Relaxed point defects in MgBe2Te3 (Cmc21)

Each is one defect in a periodic cell, named by the atoms that it adds and removes. Nearby atoms may have rearranged, and its site needn't be the most stable one. Unless it was free, the lattice is the bulk crystal's, which may come from another functional.

One Te vacancy (Be16Mg8Te23, charge +2), relaxed in r2SCAN+rVV10:
47
Lattice="0 -7.2349 6.7968 0 -7.2349 -6.7968 12.531 0 0" pbc="T T T"
Te 3.975 -8.319 -4.322
Te 8.559 -8.32 -4.325
Te 2.363 -4.676 -4.307
Te 10.167 -4.674 -4.311
Mg -0.001 -5.999 -4.235
Te 0.002 -8.701 -3.952
Te 6.265 -5.069 -4.05
Be 2.186 -9.669 -3.386
Be 10.349 -9.667 -3.386
Mg 6.266 -9.609 -3.41
Be 4.152 -6.074 -3.399
Be 8.379 -6.075 -3.404
Te 3.989 -13.378 -0.919
Te 8.546 -13.376 -0.922
Te 2.392 -9.764 -0.939
Te 10.144 -9.764 -0.94
Te 3.94 -6.175 -0.942
Te 8.595 -6.176 -0.947
Te 2.296 -2.494 -0.926
Te 10.239 -2.494 -0.929
Te 0.002 -13.012 -0.61
Te 6.266 -9.38 -0.643
Te 6.267 -2.176 -0.642
Mg 6.267 -12.079 -0.016
Be 2.222 -12.01 0.016
Be 10.311 -12.011 0.015
Mg 6.268 -4.88 -0.024
Be 4.151 -1.14 0.026
Be 8.383 -1.139 0.023
Mg 0.001 -9.074 0.103
Be 4.159 -8.398 0.073
Be 8.374 -8.398 0.07
Be 9.859 -4.548 0.149
Mg 0.001 -1.299 0.065
Be 2.671 -4.549 0.152
Te 3.974 -8.321 2.497
Te 8.56 -8.319 2.494
Te 2.32 -4.707 2.489
Te 10.215 -4.704 2.485
Te 6.267 -5.076 2.741
Te 0.001 -8.668 2.776
Be 2.168 -9.667 3.409
Be 10.363 -9.665 3.408
Mg 6.267 -9.607 3.394
Be 4.149 -6.082 3.434
Be 8.387 -6.081 3.431
Mg 0.001 -5.97 3.356

One Te vacancy (Be16Mg8Te23, charge -2), relaxed in r2SCAN+rVV10:
47
Lattice="0 -7.2349 6.7968 0 -7.2349 -6.7968 12.531 0 0" pbc="T T T"
Te 8.593 -8.359 -4.381
Te 3.945 -8.389 -4.316
Te 10.235 -4.717 -4.335
Te 2.099 -4.825 -4.185
Te 6.202 -5.097 -4.128
Te 0.032 -8.471 -3.908
Be 8.385 -6.075 -3.471
Be 10.502 -9.688 -3.404
Mg 6.288 -9.613 -3.448
Be 4.055 -6.095 -3.401
Be 2.09 -9.695 -3.32
Mg 12.259 -5.6 -2.283
Te 8.604 -13.322 -1.001
Te 8.515 -6.151 -1.012
Te 10.208 -2.495 -0.997
Te 3.855 -13.451 -0.884
Te 2.271 -9.751 -0.854
Te 10.41 -9.647 -0.931
Te 4.112 -6.201 -0.934
Te 2.153 -2.753 -0.879
Te 12.49 -13.042 -0.652
Te 6.325 -9.474 -0.681
Te 6.226 -2.159 -0.693
Be 10.536 -4.879 -0.397
Mg 6.229 -12.185 -0.103
Be 8.489 -8.427 -0.086
Be 8.405 -1.128 -0.054
Be 10.399 -11.911 0.011
Be 4.178 -8.475 -0.01
Mg 0.543 -7.492 0.001
Be 2.046 -5.282 0.029
Mg 6.313 -4.859 -0.024
Be 4.001 -1.299 0.011
Be 2.044 -12.018 0.111
Mg 12.499 -1.268 0.107
Te 10.347 -4.718 2.266
Te 8.559 -8.312 2.4
Te 3.945 -8.389 2.485
Te 2.296 -4.736 2.487
Te 0.004 -8.674 2.618
Te 6.263 -5.096 2.746
Be 10.383 -9.664 3.327
Mg 6.281 -9.629 3.327
Be 8.5 -6.036 3.308
Be 2.071 -9.759 3.431
Be 4.076 -6.113 3.439
Mg 0.009 -6.016 3.391

One Te vacancy (Be16Mg8Te23, charge +1, atomic moments summing to 0.2 μB), relaxed in r2SCAN+rVV10:
47
Lattice="0 -7.2349 6.7968 0 -7.2349 -6.7968 12.531 0 0" pbc="T T T"
Te 3.965 -8.345 -4.331
Te 8.568 -8.346 -4.328
Te 2.216 -4.768 -4.275
Te 10.31 -4.77 -4.283
Te 6.265 -5.088 -4.07
Te 0.002 -8.673 -3.968
Be 2.156 -9.687 -3.361
Be 10.38 -9.69 -3.364
Mg 6.267 -9.638 -3.438
Be 4.111 -6.071 -3.427
Be 8.419 -6.073 -3.428
Mg 12.528 -6.024 -3.031
Te 3.96 -6.178 -0.952
Te 8.572 -6.179 -0.953
Te 2.249 -2.494 -0.972
Te 10.288 -2.491 -0.978
Te 3.943 -13.361 -0.917
Te 8.588 -13.369 -0.915
Te 2.303 -9.759 -0.905
Te 10.233 -9.756 -0.909
Te 12.527 -13.005 -0.703
Te 6.268 -9.409 -0.67
Te 6.266 -2.168 -0.654
Mg 0.002 -8.294 -0.242
Mg 6.265 -12.109 -0.04
Be 2.101 -12.022 0.037
Be 10.424 -12.022 0.033
Be 4.135 -8.437 0.033
Be 8.401 -8.437 0.032
Mg 6.267 -4.874 -0.027
Be 4.12 -1.144 0.011
Be 8.414 -1.149 0.012
Be 2.601 -4.569 0.111
Be 9.932 -4.567 0.106
Mg 0.002 -1.193 0.077
Te 3.979 -8.365 2.474
Te 8.557 -8.362 2.475
Te 2.313 -4.717 2.467
Te 10.225 -4.72 2.46
Te 0.002 -8.688 2.585
Te 6.268 -5.114 2.731
Be 2.125 -9.703 3.33
Be 10.41 -9.704 3.327
Mg 0.004 -6.037 3.335
Mg 6.267 -9.635 3.382
Be 4.13 -6.116 3.421
Be 8.407 -6.115 3.422

One Te vacancy (Be16Mg8Te23, charge -1, atomic moments summing to 0.4 μB), relaxed in r2SCAN+rVV10:
47
Lattice="0 -7.2349 6.7968 0 -7.2349 -6.7968 12.531 0 0" pbc="T T T"
Te 8.592 -8.35 -4.357
Te 3.945 -8.387 -4.33
Te 10.294 -4.738 -4.274
Te 2.134 -4.803 -4.213
Te 6.221 -5.105 -4.118
Te 0.019 -8.475 -3.903
Mg 6.281 -9.615 -3.45
Be 2.086 -9.701 -3.359
Be 10.476 -9.67 -3.382
Be 4.064 -6.1 -3.408
Be 8.4 -6.07 -3.443
Mg 12.381 -5.726 -2.43
Te 8.624 -13.327 -0.962
Te 8.524 -6.153 -0.977
Te 10.276 -2.514 -0.98
Te 3.867 -13.431 -0.916
Te 2.268 -9.748 -0.884
Te 10.415 -9.641 -0.9
Te 4.041 -6.2 -0.938
Te 2.181 -2.698 -0.918
Te 6.321 -9.463 -0.682
Te 6.257 -2.156 -0.685
Te 12.506 -13.034 -0.647
Be 10.444 -4.848 -0.225
Mg 6.236 -12.179 -0.095
Mg 0.296 -7.706 -0.12
Be 2.038 -5.116 -0.057
Be 10.437 -11.926 0.046
Be 4.167 -8.474 -0.013
Be 8.479 -8.43 -0.044
Mg 6.277 -4.861 -0.021
Be 4.038 -1.266 0
Be 8.441 -1.148 -0.03
Be 2.062 -12.016 0.09
Mg 0.002 -1.242 0.113
Te 10.314 -4.71 2.33
Te 8.569 -8.322 2.435
Te 2.244 -4.754 2.42
Te 3.96 -8.387 2.471
Te 0.011 -8.646 2.606
Te 6.25 -5.097 2.747
Be 10.408 -9.666 3.338
Mg 6.281 -9.636 3.338
Be 8.47 -6.047 3.35
Be 2.093 -9.733 3.393
Be 4.061 -6.11 3.401
Mg 12.515 -6.01 3.407

One Te vacancy (Be16Mg8Te23, charge -3, atomic moments summing to 0.3 μB), loosely relaxed in r2SCAN+rVV10:
47
Lattice="0 -7.2349 6.7968 0 -7.2349 -6.7968 12.531 0 0" pbc="T T T"
Te 8.585 -8.375 -4.364
Te 3.948 -8.387 -4.338
Te 2.182 -4.809 -4.268
Te 10.3 -4.777 -4.297
Te 6.248 -5.106 -4.131
Te 0.012 -8.514 -3.945
Be 8.428 -6.088 -3.452
Be 2.06 -9.718 -3.355
Be 10.489 -9.71 -3.382
Mg 6.271 -9.617 -3.448
Be 4.087 -6.095 -3.435
Mg 12.492 -5.246 -2.026
Te 8.604 -13.346 -0.969
Te 4.095 -6.202 -0.969
Te 8.5 -6.174 -0.985
Te 3.892 -13.397 -0.931
Te 2.192 -9.69 -0.884
Te 10.374 -9.673 -0.911
Te 2.233 -2.687 -0.913
Te 10.218 -2.574 -0.939
Te 12.512 -13.054 -0.664
Te 6.284 -9.479 -0.68
Te 6.241 -2.155 -0.702
Be 10.56 -5.044 -0.259
Mg 6.244 -12.181 -0.099
Be 8.459 -8.447 -0.064
Be 1.988 -5.262 -0.145
Be 10.411 -11.934 0.041
Be 4.119 -8.469 -0.039
Mg 0.204 -7.304 0.004
Mg 6.29 -4.865 -0.043
Be 4.049 -1.224 -0.008
Be 8.422 -1.154 -0.039
Be 2.077 -11.964 0.055
Mg 12.52 -1.297 0.085
Te 8.576 -8.355 2.429
Te 2.272 -4.751 2.407
Te 10.303 -4.746 2.351
Te 3.947 -8.374 2.455
Te -0.001 -8.726 2.631
Te 6.261 -5.097 2.733
Mg 6.267 -9.632 3.319
Be 8.476 -6.075 3.346
Be 2.089 -9.769 3.41
Be 10.415 -9.737 3.386
Mg 0.011 -6.057 3.368
Be 4.061 -6.096 3.388

One Be vacancy (Be15Mg8Te24, charge -1, atomic moments summing to 0.6 μB), relaxed in r2SCAN+rVV10:
47
Lattice="0 -7.2349 6.7968 0 -7.2349 -6.7968 12.531 0 0" pbc="T T T"
Te 2.371 -4.678 -4.353
Te 3.976 -8.299 -4.324
Te 8.569 -8.347 -4.331
Te 10.238 -4.732 -4.322
Te 0.002 -8.674 -4.052
Te 6.28 -5.086 -4.04
Mg 0.105 -5.925 -3.474
Be 2.166 -9.671 -3.397
Be 10.401 -9.694 -3.382
Mg 6.256 -9.6 -3.421
Be 8.428 -6.078 -3.389
Be 4.087 -6.017 -3.349
Te 3.906 -13.34 -0.983
Te 2.376 -9.782 -0.976
Te 8.484 -13.373 -0.924
Te 10.231 -9.773 -0.921
Te 3.945 -6.142 -0.901
Te 8.574 -6.138 -0.924
Te 2.275 -2.506 -0.881
Te 10.238 -2.528 -0.919
Te 6.286 -9.402 -0.653
Te 0.004 -5.824 -0.674
Te 6.229 -2.147 -0.672
Te 12.507 -12.933 -0.605
Mg 6.16 -12.13 -0.023
Be 10.349 -12.085 -0.014
Mg 0.051 -8.566 -0.029
Be 4.13 -8.427 0.02
Be 8.427 -8.403 0.009
Mg 6.261 -4.87 -0.045
Be 2.116 -4.787 0.035
Be 10.412 -4.8 0.019
Be 8.391 -1.174 -0.005
Be 4.083 -1.117 0.01
Mg 12.506 -1.138 -0.038
Te 3.954 -8.341 2.479
Te 8.576 -8.34 2.473
Te 2.294 -4.725 2.478
Te 10.256 -4.728 2.481
Te 0.016 -8.703 2.745
Te 6.285 -5.064 2.711
Be 10.404 -9.705 3.409
Mg 6.258 -9.608 3.353
Be 4.154 -6.081 3.415
Be 8.415 -6.072 3.408
Be 2.156 -9.752 3.461
Mg 0.004 -6.005 3.49

One interstitial Te atom (Be16Mg8Te25, charge -2), loosely relaxed in r2SCAN+rVV10:
49
Lattice="0 -7.2349 6.7968 0 -7.2349 -6.7968 12.531 0 0" pbc="T T T"
Te 8.712 -8.229 -4.355
Te 3.83 -8.26 -4.338
Te 2.4 -4.675 -4.304
Te 10.329 -4.727 -4.276
Mg 6.282 -9.473 -3.973
Te 0.019 -8.645 -3.99
Mg 0.102 -5.917 -3.375
Be 2.124 -9.68 -3.317
Be 10.408 -9.665 -3.337
Be 4.031 -6.112 -3.155
Be 8.574 -6.071 -3.133
Te 6.266 -5.378 -2.84
Mg 6.258 -11.732 -1.27
Te 6.129 -8.848 -1.26
Te 3.979 -13.331 -0.969
Te 10.206 -9.809 -0.898
Te 2.228 -9.729 -0.865
Te 2.332 -2.454 -0.916
Te 10.298 -2.45 -0.934
Te 8.909 -6.192 -0.718
Te 3.708 -6.107 -0.69
Te 0.066 -13.015 -0.593
Te 0.043 -5.69 -0.622
Te 6.298 -2.138 -0.513
Mg 6.381 -5.049 -0.178
Be 10.41 -12.051 0.019
Be 2.191 -11.991 0.028
Be 4.077 -8.388 -0.003
Mg 12.426 -8.399 -0.019
Be 10.491 -4.662 0.019
Mg 0.034 -1.223 0.035
Be 4.145 -1.086 0.014
Be 8.473 -1.092 -0.024
Be 2.058 -4.663 0.131
Be 8.034 -9.316 0.22
Te 7.062 -11.25 1.139
Te 4.08 -8.386 2.485
Te 8.589 -8.329 2.485
Te 10.332 -4.637 2.467
Te 2.29 -4.689 2.554
Te 0.042 -8.657 2.739
Te 6.316 -5.079 2.688
Be 8.592 -6.094 3.304
Mg 6.341 -9.851 3.383
Be 2.198 -9.653 3.403
Be 10.411 -9.674 3.401
Be 4.107 -6.119 3.375
Mg 0.001 -5.987 3.449
Te 8.722 -6.189 5.695

One interstitial Te atom (Be16Mg8Te25, charge -1, atomic moments summing to 0.6 μB), loosely relaxed in r2SCAN+rVV10:
49
Lattice="0 -7.2349 6.7968 0 -7.2349 -6.7968 12.531 0 0" pbc="T T T"
Te 3.849 -8.288 -4.338
Te 8.723 -8.299 -4.337
Te 2.396 -4.684 -4.307
Te 10.266 -4.722 -4.278
Te 0.021 -8.65 -3.976
Mg 6.288 -9.516 -3.938
Mg 0.066 -5.912 -3.401
Be 2.125 -9.683 -3.323
Be 10.431 -9.699 -3.32
Be 4.045 -6.131 -3.217
Be 8.631 -6.163 -3.132
Te 6.33 -5.389 -3.111
Mg 6.27 -11.875 -1.303
Te 6.175 -8.88 -1.229
Te 3.952 -13.355 -0.971
Te 10.215 -9.821 -0.866
Te 2.263 -9.727 -0.873
Te 2.319 -2.466 -0.922
Te 10.299 -2.48 -0.905
Te 3.803 -6.083 -0.754
Te 8.863 -6.207 -0.711
Te 0.062 -13.016 -0.591
Te 0.057 -5.715 -0.637
Te 6.294 -2.136 -0.511
Mg 6.396 -4.988 -0.298
Be 10.422 -12.058 0.036
Be 2.191 -11.983 0.033
Be 4.097 -8.37 -0.008
Mg 12.463 -8.423 -0.011
Be 10.499 -4.703 0.049
Mg 0.036 -1.229 0.05
Be 4.118 -1.105 0.015
Be 8.489 -1.12 0
Be 2.091 -4.679 0.096
Be 8.144 -9.116 0.272
Te 6.775 -11.007 1.13
Te 4.033 -8.337 2.473
Te 2.284 -4.682 2.527
Te 10.35 -4.669 2.494
Te 8.602 -8.303 2.571
Te 0.032 -8.692 2.748
Te 6.313 -5.094 2.652
Be 2.193 -9.661 3.404
Be 10.413 -9.685 3.442
Be 4.084 -6.093 3.372
Be 8.571 -6.057 3.361
Mg 6.292 -9.696 3.479
Mg 0.03 -6.018 3.453
Te 8.679 -6.173 5.78

One interstitial Mg atom (Be16Mg9Te24, charge +2), relaxed in r2SCAN+rVV10:
49
Lattice="0 -7.2349 6.7968 0 -7.2349 -6.7968 12.531 0 0" pbc="T T T"
Te 2.322 -4.709 -4.365
Te 3.971 -8.334 -4.342
Te 8.582 -8.321 -4.311
Te 10.327 -4.732 -4.282
Te 6.324 -5.024 -4.164
Te 0.002 -8.742 -4.06
Mg 6.275 -9.614 -3.492
Be 2.16 -9.717 -3.412
Be 10.382 -9.706 -3.418
Mg 0.138 -6.084 -3.391
Be 4.085 -6.089 -3.431
Be 8.439 -6.083 -3.389
Te 2.334 -9.768 -0.962
Te 3.994 -6.156 -0.98
Te 8.541 -13.305 -0.893
Te 10.283 -9.715 -0.919
Te 8.544 -6.06 -0.94
Te 2.316 -2.573 -0.95
Te 10.225 -2.474 -0.916
Te 0.003 -13.036 -0.693
Te 6.313 -9.429 -0.68
Te 12.508 -5.765 -0.661
Te 6.273 -2.128 -0.624
Mg 5.998 -12.24 -0.236
Be 2.105 -12 -0.01
Be 10.499 -12.033 -0.02
Mg 0.089 -8.447 0.002
Be 4.123 -8.409 -0.011
Be 8.45 -8.267 -0.035
Be 2.15 -4.809 -0.027
Mg 6.228 -4.837 -0.01
Be 10.379 -4.735 0.006
Mg 0.037 -1.273 -0.031
Be 4.09 -1.209 0.006
Be 8.413 -1.136 0.041
Mg 8.268 -10.81 1.003
Te 3.95 -8.352 2.422
Te 2.314 -4.72 2.421
Te 8.566 -8.33 2.494
Te 10.214 -4.719 2.466
Te 0.021 -8.691 2.746
Te 6.228 -5.096 2.754
Mg 0.015 -5.976 3.33
Be 2.152 -9.706 3.4
Be 10.444 -9.66 3.449
Be 4.068 -6.11 3.354
Be 8.376 -5.976 3.42
Mg 6.188 -9.555 3.454
Te 3.783 -6.242 5.79

One interstitial Mg atom (Be16Mg9Te24, charge +1, atomic moments summing to 0.4 μB), relaxed in r2SCAN+rVV10:
49
Lattice="0 -7.2349 6.7968 0 -7.2349 -6.7968 12.531 0 0" pbc="T T T"
Te 2.333 -4.723 -4.363
Te 3.954 -8.348 -4.348
Te 8.582 -8.325 -4.331
Te 10.366 -4.76 -4.262
Te 0.021 -8.723 -4.082
Te 6.263 -5.071 -4.132
Mg 6.268 -9.607 -3.504
Be 2.157 -9.725 -3.412
Be 10.403 -9.686 -3.427
Mg 0.148 -6.073 -3.367
Be 4.085 -6.112 -3.394
Be 8.427 -6.077 -3.403
Te 2.32 -9.768 -0.957
Te 2.305 -2.557 -0.952
Te 8.544 -13.315 -0.918
Te 10.287 -9.711 -0.943
Te 3.959 -6.148 -0.946
Te 8.55 -6.075 -0.949
Te 10.229 -2.483 -0.92
Te 12.525 -13.019 -0.696
Te 6.26 -9.383 -0.731
Te 12.519 -5.771 -0.639
Te 6.27 -2.143 -0.64
Mg 6.06 -12.175 -0.186
Be 2.111 -12.009 -0.013
Be 10.456 -12.017 0.001
Mg 0.067 -8.46 -0.008
Be 4.109 -8.401 -0.019
Be 8.421 -8.314 -0.035
Mg 6.233 -4.853 -0.023
Be 2.14 -4.789 -0.006
Be 10.381 -4.742 0.003
Mg 0.028 -1.251 -0.047
Be 4.094 -1.202 -0.001
Be 8.411 -1.132 0.013
Mg 8.275 -10.804 1.063
Te 3.952 -8.349 2.43
Te 2.311 -4.73 2.438
Te 8.564 -8.313 2.489
Te 10.227 -4.702 2.463
Te 0.023 -8.692 2.74
Te 6.249 -5.089 2.741
Mg 0.008 -5.983 3.336
Be 2.154 -9.714 3.392
Be 10.435 -9.672 3.436
Mg 6.213 -9.591 3.417
Be 4.092 -6.104 3.363
Be 8.407 -5.99 3.426
Te 3.827 -6.219 5.805

Te in place of one Mg atom (Be16Mg7Te25, charge +2), loosely relaxed in r2SCAN+rVV10:
48
Lattice="0 -7.2349 6.7968 0 -7.2349 -6.7968 12.531 0 0" pbc="T T T"
Te 3.961 -8.338 -4.336
Te 8.571 -8.331 -4.334
Te -0.001 -8.981 -4.082
Te 6.261 -5.065 -4.091
Te 12.528 -6.022 -3.533
Be 2.236 -9.754 -3.378
Be 10.295 -9.745 -3.372
Mg 6.266 -9.611 -3.421
Be 4.189 -6.126 -3.351
Be 8.337 -6.12 -3.35
Te 3.95 -13.374 -0.942
Te 8.576 -13.367 -0.939
Te 2.326 -9.749 -0.94
Te 10.208 -9.746 -0.934
Te 3.994 -6.144 -0.926
Te 8.539 -6.14 -0.925
Te 2.316 -2.5 -0.919
Te 10.214 -2.499 -0.916
Te 6.267 -9.387 -0.662
Te 6.269 -2.135 -0.664
Te 0.003 -5.779 -0.635
Te 0 -12.988 -0.497
Mg 6.26 -12.096 -0.072
Mg -0.001 -1.267 -0.069
Be 2.191 -11.987 -0.004
Be 10.338 -11.986 0.002
Mg 0.002 -8.575 -0.014
Be 4.141 -8.396 0.004
Be 8.392 -8.391 0.005
Mg 6.266 -4.825 -0.013
Be 2.231 -4.75 -0.035
Be 10.302 -4.75 -0.027
Be 4.14 -1.145 0.007
Be 8.393 -1.138 0.009
Te 2.266 -4.771 2.433
Te 10.257 -4.76 2.442
Te 2.548 -11.814 2.462
Te 9.98 -11.804 2.464
Te 3.962 -8.327 2.454
Te 8.566 -8.324 2.455
Te 6.263 -5.077 2.74
Te 0 -8.681 2.753
Be 2.152 -9.605 3.45
Mg 6.265 -9.597 3.375
Be 4.134 -6.078 3.404
Be 8.393 -6.074 3.407
Be 10.377 -9.599 3.454
Mg 12.526 -5.999 3.504

Te in place of one Mg atom (Be16Mg7Te25, charge +1, atomic moments summing to 0.6 μB), loosely relaxed in r2SCAN+rVV10:
48
Lattice="0 -7.2349 6.7968 0 -7.2349 -6.7968 12.531 0 0" pbc="T T T"
Te 3.963 -8.331 -4.318
Te 8.564 -8.33 -4.319
Te 12.528 -9.05 -4.148
Te 6.262 -5.067 -4.059
Te 12.519 -6.111 -3.783
Be 2.232 -9.748 -3.356
Be 10.297 -9.743 -3.356
Mg 6.264 -9.616 -3.41
Be 4.169 -6.11 -3.342
Be 8.358 -6.109 -3.346
Te 3.971 -13.367 -0.921
Te 8.556 -13.363 -0.925
Te 2.308 -9.722 -0.924
Te 10.224 -9.72 -0.923
Te 3.969 -6.127 -0.911
Te 8.563 -6.124 -0.915
Te 2.324 -2.506 -0.91
Te 10.208 -2.507 -0.911
Te 6.266 -9.377 -0.651
Te 12.529 -12.97 -0.647
Te 6.267 -2.141 -0.648
Te 0.004 -5.749 -0.51
Mg -0.001 -1.238 -0.118
Mg 6.261 -12.08 -0.031
Be 2.172 -11.982 -0.033
Be 10.354 -11.981 -0.034
Mg 0.001 -8.479 -0.001
Be 4.13 -8.381 0.015
Be 8.401 -8.377 0.01
Be 2.172 -4.755 0.019
Mg 6.266 -4.844 -0.017
Be 10.363 -4.758 0.02
Be 4.133 -1.146 0.02
Be 8.398 -1.143 0.018
Te 2.516 -11.839 2.436
Te 10.012 -11.836 2.433
Te 3.962 -8.333 2.472
Te 8.572 -8.332 2.467
Te 2.333 -4.752 2.481
Te 10.198 -4.748 2.484
Te 6.264 -5.082 2.745
Te -0.001 -8.713 2.766
Mg 6.266 -9.598 3.386
Be 4.149 -6.085 3.432
Be 8.38 -6.085 3.427
Mg -0.001 -5.988 3.364
Be 2.152 -9.637 3.457
Be 10.379 -9.636 3.457

Te in place of one Be atom (Be15Mg8Te25, charge +4), loosely relaxed in r2SCAN+rVV10:
48
Lattice="0 -7.2349 6.7968 0 -7.2349 -6.7968 12.531 0 0" pbc="T T T"
Te 3.991 -8.37 -4.317
Te 8.6 -8.303 -4.318
Te 10.149 -4.666 -4.26
Te 0.013 -8.736 -4.026
Te 6.255 -5.092 -4.046
Te 2.269 -4.739 -4.041
Be 2.161 -9.712 -3.471
Be 10.367 -9.696 -3.407
Mg 6.327 -9.602 -3.439
Be 4.196 -6.16 -3.375
Be 8.373 -6.086 -3.358
Mg 12.337 -6.08 -3.366
Te 10.152 -9.666 -0.962
Te 2.304 -9.474 -0.96
Te 3.934 -6.133 -0.924
Te 8.524 -6.103 -0.934
Te 10.204 -2.594 -0.934
Te 2.319 -2.488 -0.899
Te 11.816 -13.213 -0.806
Te 6.276 -9.371 -0.682
Te 6.331 -2.045 -0.723
Te -0.001 -5.75 -0.633
Te 2.132 -12.088 -0.036
Be 8.378 -8.318 0.007
Mg 6.268 -4.812 -0.045
Be 10.346 -4.804 -0.01
Mg 12.464 -1.412 0.036
Mg 6.597 -11.969 0.069
Be 4.242 -8.351 0.082
Mg 12.368 -8.407 0.061
Be 2.133 -4.766 0.062
Be 4.161 -1.258 0.074
Be 8.498 -1.222 0.076
Be 10.204 -11.721 0.187
Te 8.591 -8.329 2.43
Te 10.177 -4.677 2.414
Te 3.992 -8.356 2.485
Te 2.316 -4.757 2.552
Te 6.288 -5.063 2.728
Te 12.528 -8.739 2.769
Mg 12.445 -6.009 3.153
Mg 6.32 -9.616 3.312
Be 4.189 -6.096 3.328
Be 8.422 -6.086 3.283
Be 10.36 -9.661 3.438
Be 2.145 -9.583 3.453
Te 8.828 -6.286 5.75
Te 4.41 -6.293 5.826

Te in place of one Be atom (Be15Mg8Te25, charge +2), loosely relaxed in r2SCAN+rVV10:
48
Lattice="0 -7.2349 6.7968 0 -7.2349 -6.7968 12.531 0 0" pbc="T T T"
Te 4.001 -8.308 -4.328
Te 8.576 -8.326 -4.341
Te 10.193 -4.711 -4.34
Te 12.508 -8.705 -4.064
Te 6.263 -5.074 -4.025
Te 2.238 -4.762 -3.901
Be 2.151 -9.636 -3.483
Be 10.359 -9.705 -3.403
Mg 6.298 -9.62 -3.447
Be 8.406 -6.091 -3.394
Be 4.199 -6.113 -3.315
Mg 12.346 -6.07 -3.315
Te 8.531 -13.403 -0.966
Te 10.196 -9.762 -0.95
Te 2.277 -9.336 -1.034
Te 8.61 -6.161 -0.955
Te 10.171 -2.539 -0.952
Te 4.003 -6.091 -0.868
Te 2.326 -2.478 -0.863
Te 12.126 -13.209 -0.825
Te 6.271 -9.36 -0.685
Te 6.297 -2.186 -0.679
Te 0.001 -5.726 -0.574
Mg 6.36 -4.869 -0.058
Te 2.096 -12.021 -0.003
Be 10.221 -11.961 0.033
Be 8.413 -8.381 0.001
Mg 12.377 -8.414 0.047
Be 10.349 -4.76 0.015
Mg 12.467 -1.388 -0.003
Be 8.406 -1.166 0.019
Mg 6.399 -11.993 0.057
Be 4.219 -8.334 0.061
Be 2.168 -4.747 0.074
Be 4.196 -1.235 0.054
Te 8.588 -8.328 2.446
Te 3.974 -8.378 2.47
Te 2.347 -4.71 2.546
Te 10.184 -4.703 2.454
Te 6.303 -5.071 2.682
Te 0.001 -8.742 2.765
Mg 12.503 -6.001 3.164
Be 4.209 -6.106 3.304
Be 10.358 -9.701 3.406
Mg 6.311 -9.601 3.36
Be 8.403 -6.087 3.375
Be 2.142 -9.622 3.488
Te 4.359 -6.305 5.757

Te in place of one Be atom (Be15Mg8Te25, charge +1, atomic moments summing to 0.6 μB), loosely relaxed in r2SCAN+rVV10:
48
Lattice="0 -7.2349 6.7968 0 -7.2349 -6.7968 12.531 0 0" pbc="T T T"
Te 10.258 -4.748 -4.375
Te 4.048 -8.297 -4.348
Te 8.587 -8.345 -4.346
Te 12.518 -8.697 -4.084
Te 6.316 -5.064 -4.033
Te 2.342 -4.802 -3.862
Be 2.183 -9.612 -3.52
Be 10.38 -9.714 -3.4
Mg 6.307 -9.634 -3.43
Be 8.451 -6.096 -3.414
Be 4.282 -6.128 -3.277
Mg 12.435 -6.055 -3.288
Te 2.359 -9.26 -1.114
Te 12.076 -13.33 -0.95
Te 8.624 -6.182 -0.961
Te 10.167 -2.558 -0.969
Te 8.418 -13.384 -0.942
Te 10.238 -9.805 -0.944
Te 4.084 -6.054 -0.828
Te 2.337 -2.474 -0.841
Te 6.299 -9.375 -0.668
Te 6.28 -2.165 -0.677
Te 0.009 -5.739 -0.54
Be 10.227 -12.064 -0.034
Mg 6.216 -12.039 0.025
Mg 12.465 -8.466 0.002
Be 8.45 -8.413 -0.004
Mg 6.409 -4.83 -0.016
Be 10.349 -4.771 0.016
Mg 12.472 -1.413 -0.017
Be 8.394 -1.162 0
Be 4.186 -1.141 0.021
Be 4.26 -8.302 0.07
Be 2.201 -4.746 0.068
Te 1.582 -11.711 0.19
Te 8.616 -8.342 2.445
Te 3.977 -8.373 2.487
Te 2.349 -4.692 2.527
Te 10.177 -4.713 2.456
Te 0.043 -8.785 2.732
Te 6.285 -5.09 2.72
Mg 12.521 -6.032 3.082
Be 10.394 -9.731 3.382
Mg 6.319 -9.594 3.366
Be 4.169 -6.105 3.374
Be 8.393 -6.101 3.4
Be 2.174 -9.675 3.521
Te 4.071 -6.188 5.803

Mg in place of one Te atom (Be16Mg9Te23, charge +2), relaxed in r2SCAN+rVV10:
48
Lattice="0 -7.2349 6.7968 0 -7.2349 -6.7968 12.531 0 0" pbc="T T T"
Te 3.967 -8.357 -4.328
Te 8.564 -8.358 -4.326
Te 2.314 -4.731 -4.307
Te 10.226 -4.732 -4.305
Te 6.269 -5.095 -4.087
Te 0 -8.751 -4.009
Mg 0.006 -6.052 -3.626
Be 2.175 -9.701 -3.372
Be 10.358 -9.695 -3.367
Mg 6.263 -9.641 -3.419
Be 4.151 -6.093 -3.427
Be 8.387 -6.093 -3.431
Te 4.013 -6.205 -0.962
Te 8.525 -6.206 -0.966
Te 2.256 -2.537 -0.956
Te 10.282 -2.537 -0.954
Te 3.942 -13.396 -0.932
Te 8.606 -13.395 -0.93
Te 2.316 -9.75 -0.925
Te 10.228 -9.743 -0.92
Te 6.267 -9.438 -0.659
Te 6.269 -2.172 -0.661
Te 0.006 -12.986 -0.649
Mg 12.503 -5.141 -0.382
Mg 6.273 -12.144 -0.055
Mg 0.01 -8.425 -0.129
Be 2.158 -12.01 0.016
Be 10.388 -12.007 0.018
Be 4.153 -8.451 0.038
Be 8.383 -8.451 0.036
Mg 6.269 -4.865 -0.004
Mg 0.004 -1.191 0.037
Be 4.139 -1.157 0.032
Be 8.393 -1.156 0.033
Be 2.684 -4.618 0.116
Be 9.816 -4.602 0.127
Te 3.973 -8.369 2.476
Te 8.563 -8.366 2.474
Te 2.308 -4.74 2.466
Te 10.23 -4.735 2.469
Te 0.001 -8.688 2.663
Te 6.269 -5.113 2.75
Be 2.138 -9.699 3.355
Be 10.394 -9.698 3.354
Mg 6.267 -9.642 3.373
Be 4.142 -6.136 3.42
Be 8.398 -6.136 3.423
Mg 0.004 -6.043 3.409
